Relaxed structures from a DFT study of CO adsorbed on dried amorphous SiO2, with strained, exposed Si and 1.4 free OH per nm²

They can include metastable forms and reference structures, such as a clean host or a free molecule. Learned potentials proposed many of the starting structures, and made any amorphous part.

A slab (CH8O59Si29), relaxed in r2SCAN+rVV10 with the first 34 atoms held:
97
Lattice="12.0481 0 0 -0.1842 12.0409 0 0 0 27" pbc="T T F"
H 6.495 8.504 5
H 1.397 2.37 5.221
H 5.891 4.253 5.189
H 11.44 11.547 5.236
O 0.269 11.591 5.618
O 0.771 2.226 5.933
O 8.161 3.645 6.092
H 10.633 4.226 6.212
Si 6.606 3.958 6.436
Si 6.571 8.685 6.449
Si 0.771 0.764 6.654
O 7.192 10.182 6.744
H 2.94 4.14 6.884
Si 9.444 3.98 7.027
O 5.941 2.668 7.147
O 7.549 7.546 7.092
O 5.076 8.57 7.086
O 2.237 0.405 7.21
O 6.488 5.182 7.481
O 9.145 0.083 7.704
O 11.695 0.874 7.784
O 9.067 5.368 7.81
O 3.884 10.753 7.875
O 9.703 2.679 7.951
Si 7.654 6.183 7.968
Si 7.948 10.878 8
Si 3.326 0.06 8.346
Si 10.2 1.178 8.301
Si 4.285 9.267 8.312
O 8.806 9.659 8.647
O 2.967 8.441 8.835
O 6.863 11.426 9.101
O 5.329 9.28 9.562
O 2.308 11.819 9.685
Si 2.982 4.294 8.356
O 3.071 5.886 8.523
Si 5.342 2.504 8.634
O 4.484 1.142 8.651
O 4.339 3.699 9.006
O 1.752 3.637 9.21
O 6.598 2.635 9.643
O 7.393 6.403 9.552
Si 2.864 7.041 9.606
O 10.461 1.074 9.869
O 1.411 6.793 10.281
Si 9.112 9.526 10.276
O 9.172 3.242 10.544
O 4.1 7.122 10.666
O 10.526 10.166 10.725
Si 7.069 11.621 10.682
Si 7.735 2.516 10.76
Si 1.375 3.321 10.769
O 9.017 7.995 10.783
O 8.116 0.936 10.872
Si 10.46 2.295 10.921
O 11.815 3.155 10.881
Si 7.741 7.007 11.012
Si 5.052 8.42 10.957
O 7.956 10.337 11.085
Si 2.031 0.29 11.163
O 2.094 1.931 11.239
O 6.459 7.872 11.524
O 0.311 11.914 11.491
O 5.79 11.921 11.643
O 1.784 4.624 11.685
Si 1.208 6.165 11.769
O 4.319 9.385 12.017
Si 11.339 10.759 12.008
O 8.073 5.895 12.143
O 7.213 2.979 12.189
O 2.83 11.63 12.246
O 10.22 1.59 12.335
O 11.741 6.112 12.349
O 0.226 9.558 12.558
O 1.941 7.308 12.691
Si 3.608 10.432 13.026
O 10.253 11.327 13.138
Si 9.323 0.518 13.217
Si 6.256 0.077 13.278
O 7.69 11.705 13.322
Si 1.198 8.579 13.422
Si 7.529 2.65 13.75
Si 8.258 5.689 13.763
Si 11.409 6.35 13.95
O 2.47 9.557 13.87
O 4.853 11.169 13.866
O 6.252 1.575 13.981
O 9.8 6.14 14.106
O 8.815 1.744 14.233
O 7.846 4.169 14.278
C 0.895 1.203 14.443
O 0.08 7.79 14.364
H 7.272 7.573 14.464
O 0.365 2.185 14.601
O 7.234 6.624 14.593
H 11.835 4.373 14.916
O 0.127 5.27 14.88

A slab (CH8O59Si29), relaxed in r2SCAN+rVV10 with the first 34 atoms held:
97
Lattice="12.0481 0 0 -0.1842 12.0409 0 0 0 27" pbc="T T F"
H 6.495 8.504 5
H 1.397 2.37 5.221
H 5.891 4.253 5.189
H 11.44 11.547 5.236
O 0.269 11.591 5.618
O 0.771 2.226 5.933
O 8.161 3.645 6.092
H 10.633 4.226 6.212
Si 6.606 3.958 6.436
Si 6.571 8.685 6.449
Si 0.771 0.764 6.654
O 7.192 10.182 6.744
H 2.94 4.14 6.884
Si 9.444 3.98 7.027
O 5.941 2.668 7.147
O 7.549 7.546 7.092
O 5.076 8.57 7.086
O 2.237 0.405 7.21
O 6.488 5.182 7.481
O 9.145 0.083 7.704
O 11.695 0.874 7.784
O 9.067 5.368 7.81
O 3.884 10.753 7.875
O 9.703 2.679 7.951
Si 7.654 6.183 7.968
Si 7.948 10.878 8
Si 3.326 0.06 8.346
Si 10.2 1.178 8.301
Si 4.285 9.267 8.312
O 8.806 9.659 8.647
O 2.967 8.441 8.835
O 6.863 11.426 9.101
O 5.329 9.28 9.562
O 2.308 11.819 9.685
Si 2.987 4.294 8.355
O 3.08 5.886 8.519
Si 5.344 2.502 8.633
O 4.484 1.141 8.651
O 4.342 3.697 9.008
O 1.754 3.641 9.208
O 6.602 2.623 9.639
O 7.393 6.402 9.553
Si 2.867 7.039 9.603
O 10.458 1.073 9.87
O 1.412 6.787 10.271
Si 9.111 9.523 10.274
O 9.17 3.238 10.547
O 4.1 7.121 10.665
O 10.528 10.163 10.715
Si 7.067 11.617 10.684
Si 7.734 2.512 10.762
Si 1.374 3.323 10.765
O 9.015 7.993 10.783
O 8.116 0.931 10.889
Si 10.46 2.294 10.922
O 11.814 3.154 10.876
Si 7.74 7.005 11.014
Si 5.051 8.42 10.956
O 7.956 10.335 11.084
Si 2.026 0.291 11.161
O 2.092 1.932 11.236
O 6.458 7.872 11.524
O 0.306 11.916 11.486
O 5.785 11.916 11.64
O 1.781 4.624 11.685
Si 1.204 6.166 11.761
O 4.311 9.386 12.011
Si 11.334 10.758 11.999
O 8.072 5.895 12.146
O 7.202 2.983 12.185
O 10.23 1.589 12.338
O 11.733 6.116 12.33
O 2.818 11.633 12.255
O 0.225 9.563 12.553
O 1.934 7.31 12.682
Si 3.601 10.43 13.024
O 10.239 11.321 13.122
Si 9.313 0.514 13.205
Si 6.249 0.074 13.276
O 7.681 11.699 13.323
Si 1.19 8.579 13.417
Si 7.52 2.651 13.745
Si 8.265 5.685 13.767
Si 11.418 6.342 13.937
O 2.463 9.556 13.869
O 4.845 11.167 13.864
O 6.245 1.574 13.976
O 9.809 6.129 14.104
O 8.807 1.741 14.219
O 7.838 4.167 14.275
O 0.766 1.122 14.426
O 0.068 7.792 14.355
C 0.42 2.192 14.462
H 7.335 7.577 14.52
O 7.25 6.625 14.603
H -0.011 4.33 14.741
O 0.166 5.271 14.846

A slab (CH8O59Si29), relaxed in r2SCAN+rVV10 with the first 34 atoms held:
97
Lattice="12.0481 0 0 -0.1842 12.0409 0 0 0 27" pbc="T T F"
H 6.495 8.504 5
H 1.397 2.37 5.221
H 5.891 4.253 5.189
H 11.44 11.547 5.236
O 0.269 11.591 5.618
O 0.771 2.226 5.933
O 8.161 3.645 6.092
H 10.633 4.226 6.212
Si 6.606 3.958 6.436
Si 6.571 8.685 6.449
Si 0.771 0.764 6.654
O 7.192 10.182 6.744
H 2.94 4.14 6.884
Si 9.444 3.98 7.027
O 5.941 2.668 7.147
O 7.549 7.546 7.092
O 5.076 8.57 7.086
O 2.237 0.405 7.21
O 6.488 5.182 7.481
O 9.145 0.083 7.704
O 11.695 0.874 7.784
O 9.067 5.368 7.81
O 3.884 10.753 7.875
O 9.703 2.679 7.951
Si 7.654 6.183 7.968
Si 7.948 10.878 8
Si 3.326 0.06 8.346
Si 10.2 1.178 8.301
Si 4.285 9.267 8.312
O 8.806 9.659 8.647
O 2.967 8.441 8.835
O 6.863 11.426 9.101
O 5.329 9.28 9.562
O 2.308 11.819 9.685
Si 2.986 4.294 8.355
O 3.072 5.887 8.523
Si 5.343 2.502 8.633
O 4.483 1.142 8.651
O 4.343 3.699 9.007
O 1.754 3.639 9.206
O 6.604 2.622 9.635
O 7.394 6.402 9.553
Si 2.863 7.041 9.605
O 10.457 1.073 9.87
O 1.407 6.795 10.278
Si 9.113 9.521 10.274
O 9.17 3.239 10.548
O 4.097 7.121 10.666
O 10.534 10.157 10.709
Si 7.071 11.617 10.683
Si 7.734 2.514 10.759
Si 1.375 3.322 10.763
O 9.015 7.993 10.786
O 8.117 0.933 10.89
Si 10.462 2.296 10.922
O 11.814 3.159 10.867
Si 7.736 7.007 11.015
Si 5.049 8.42 10.956
O 7.963 10.338 11.084
Si 2.03 0.293 11.161
O 2.094 1.932 11.231
O 6.456 7.876 11.519
O 0.312 11.912 11.489
O 5.789 11.913 11.64
O 1.783 4.626 11.679
Si 1.206 6.165 11.765
O 4.306 9.387 12.008
Si 11.336 10.757 11.994
O 8.061 5.894 12.147
O 7.194 2.986 12.178
O 10.235 1.595 12.34
O 11.74 6.111 12.35
O 2.821 11.636 12.256
O 0.217 9.557 12.56
O 1.937 7.308 12.688
Si 3.604 10.431 13.024
O 10.239 11.322 13.113
Si 9.32 0.525 13.208
Si 6.252 0.073 13.275
O 7.686 11.704 13.325
Si 1.194 8.578 13.417
Si 7.512 2.654 13.738
Si 8.248 5.693 13.768
Si 11.403 6.349 13.947
O 2.463 9.559 13.869
O 4.85 11.164 13.864
O 6.241 1.574 13.971
O 9.794 6.142 14.107
O 8.802 1.754 14.214
O 7.824 4.171 14.269
O 0.078 7.786 14.364
O 7.242 6.637 14.605
H 7.495 7.551 14.744
O 0.106 5.258 14.882
H 11.736 4.403 14.995
O 8.773 9.229 15.397
C 9.13 10.26 15.68

A slab (CH8O59Si29), relaxed in r2SCAN+rVV10 with the first 34 atoms held:
97
Lattice="12.0481 0 0 -0.1842 12.0409 0 0 0 27" pbc="T T F"
H 6.495 8.504 5
H 1.397 2.37 5.221
H 5.891 4.253 5.189
H 11.44 11.547 5.236
O 0.269 11.591 5.618
O 0.771 2.226 5.933
O 8.161 3.645 6.092
H 10.633 4.226 6.212
Si 6.606 3.958 6.436
Si 6.571 8.685 6.449
Si 0.771 0.764 6.654
O 7.192 10.182 6.744
H 2.94 4.14 6.884
Si 9.444 3.98 7.027
O 5.941 2.668 7.147
O 7.549 7.546 7.092
O 5.076 8.57 7.086
O 2.237 0.405 7.21
O 6.488 5.182 7.481
O 9.145 0.083 7.704
O 11.695 0.874 7.784
O 9.067 5.368 7.81
O 3.884 10.753 7.875
O 9.703 2.679 7.951
Si 7.654 6.183 7.968
Si 7.948 10.878 8
Si 3.326 0.06 8.346
Si 10.2 1.178 8.301
Si 4.285 9.267 8.312
O 8.806 9.659 8.647
O 2.967 8.441 8.835
O 6.863 11.426 9.101
O 5.329 9.28 9.562
O 2.308 11.819 9.685
Si 2.947 4.285 8.347
O 2.989 5.883 8.47
Si 5.335 2.525 8.65
O 4.48 1.154 8.654
O 4.318 3.719 8.991
O 1.729 3.618 9.212
O 7.388 6.42 9.545
Si 2.849 7.024 9.576
O 6.523 2.693 9.754
O 10.437 1.081 9.876
O 1.409 6.794 10.286
Si 9.139 9.547 10.269
O 9.126 3.253 10.563
O 4.136 7.036 10.579
O 10.56 10.172 10.714
Si 7.069 11.607 10.675
Si 7.697 2.525 10.843
Si 1.357 3.306 10.775
O 9.028 8.018 10.76
O 8.057 0.947 10.862
Si 10.421 2.305 10.925
O 11.792 3.142 10.896
Si 5.027 8.369 10.91
Si 7.742 7.054 10.988
O 8.003 10.366 11.093
Si 2.051 0.279 11.178
O 2.091 1.922 11.241
O 6.444 7.888 11.507
O 0.335 11.899 11.531
O 5.766 11.804 11.62
O 1.771 4.617 11.679
Si 1.224 6.167 11.777
O 4.153 9.277 11.901
Si 11.348 10.746 12.021
O 8.108 5.955 12.116
O 10.138 1.614 12.342
O 2.862 11.611 12.257
O 7.305 2.888 12.364
O 11.777 6.145 12.408
O 0.214 9.525 12.572
O 1.98 7.307 12.679
Si 3.592 10.337 12.979
O 10.244 11.329 13.131
Si 9.324 0.517 13.26
O 7.654 11.774 13.344
Si 6.01 11.928 13.252
Si 1.234 8.575 13.422
Si 8.408 5.914 13.722
O 4.916 10.844 13.81
Si 7.86 2.879 13.908
O 2.47 9.547 13.887
O 5.707 1.242 14.025
Si 11.422 6.472 13.988
O 9.816 6.636 14.047
O 8.467 4.345 14.202
O 8.902 1.695 14.369
O 0.213 7.806 14.447
O 7.301 6.726 14.565
C 6.193 2.39 14.662
H 6.422 6.364 14.686
O 11.924 5.283 14.961
H 11.381 4.498 15.051
O 5.509 2.945 15.464

A slab (CH8O59Si29), relaxed in r2SCAN+rVV10 with the first 34 atoms held:
97
Lattice="12.0481 0 0 -0.1842 12.0409 0 0 0 27" pbc="T T F"
H 6.495 8.504 5
H 1.397 2.37 5.221
H 5.891 4.253 5.189
H 11.44 11.547 5.236
O 0.269 11.591 5.618
O 0.771 2.226 5.933
O 8.161 3.645 6.092
H 10.633 4.226 6.212
Si 6.606 3.958 6.436
Si 6.571 8.685 6.449
Si 0.771 0.764 6.654
O 7.192 10.182 6.744
H 2.94 4.14 6.884
Si 9.444 3.98 7.027
O 5.941 2.668 7.147
O 7.549 7.546 7.092
O 5.076 8.57 7.086
O 2.237 0.405 7.21
O 6.488 5.182 7.481
O 9.145 0.083 7.704
O 11.695 0.874 7.784
O 9.067 5.368 7.81
O 3.884 10.753 7.875
O 9.703 2.679 7.951
Si 7.654 6.183 7.968
Si 7.948 10.878 8
Si 3.326 0.06 8.346
Si 10.2 1.178 8.301
Si 4.285 9.267 8.312
O 8.806 9.659 8.647
O 2.967 8.441 8.835
O 6.863 11.426 9.101
O 5.329 9.28 9.562
O 2.308 11.819 9.685
Si 2.932 4.271 8.37
Si 5.335 2.516 8.628
O 3.012 5.865 8.553
O 4.495 1.137 8.657
O 4.298 3.68 9.011
O 1.696 3.59 9.217
O 7.389 6.42 9.544
O 6.636 2.715 9.572
Si 2.857 7.043 9.624
O 10.394 1 9.869
Si 9.112 9.555 10.283
O 1.432 6.797 10.351
O 9.21 3.175 10.713
O 4.114 7.122 10.659
Si 7.042 11.647 10.686
Si 7.694 2.578 10.762
Si 1.351 3.243 10.787
O 9.005 8.027 10.785
O 10.542 10.142 10.753
O 7.998 1 10.908
Si 10.43 2.117 11.024
O 11.816 2.942 11.006
Si 7.728 7.041 10.995
Si 5.048 8.428 10.955
O 7.999 10.415 11.11
Si 2.082 0.278 11.166
O 2.162 1.905 11.246
O 0.366 11.862 11.429
O 6.464 7.915 11.514
O 5.741 11.889 11.638
O 1.758 4.551 11.679
Si 1.226 6.095 11.805
Si 11.601 10.549 11.909
O 4.324 9.39 12.017
O 7.04 3.155 12.096
O 8.045 5.931 12.119
O 0.571 9.304 12.12
O 11.735 6.055 12.332
O 2.832 11.611 12.274
O 10.177 1.231 12.362
O 2.009 7.118 12.813
Si 3.602 10.406 13.045
Si 6.139 0.147 13.265
Si 1.276 8.494 13.356
O 7.561 11.817 13.431
Si 9.146 0.649 13.488
Si 7.29 2.847 13.664
Si 8.178 5.807 13.745
C 11.062 10.976 13.744
O 6.084 1.693 13.871
Si 11.364 6.373 13.906
O 2.506 9.484 13.869
O 4.803 11.197 13.891
O 9.752 6.149 14.077
O 8.636 2.047 14.152
O 7.567 4.351 14.243
O 0.011 7.845 14.219
O 9.968 11.63 14.234
O 7.248 6.862 14.537
O -0.145 10.613 14.528
H 7.538 7.773 14.607
O 0.065 5.348 14.914
H 11.676 4.524 15.131
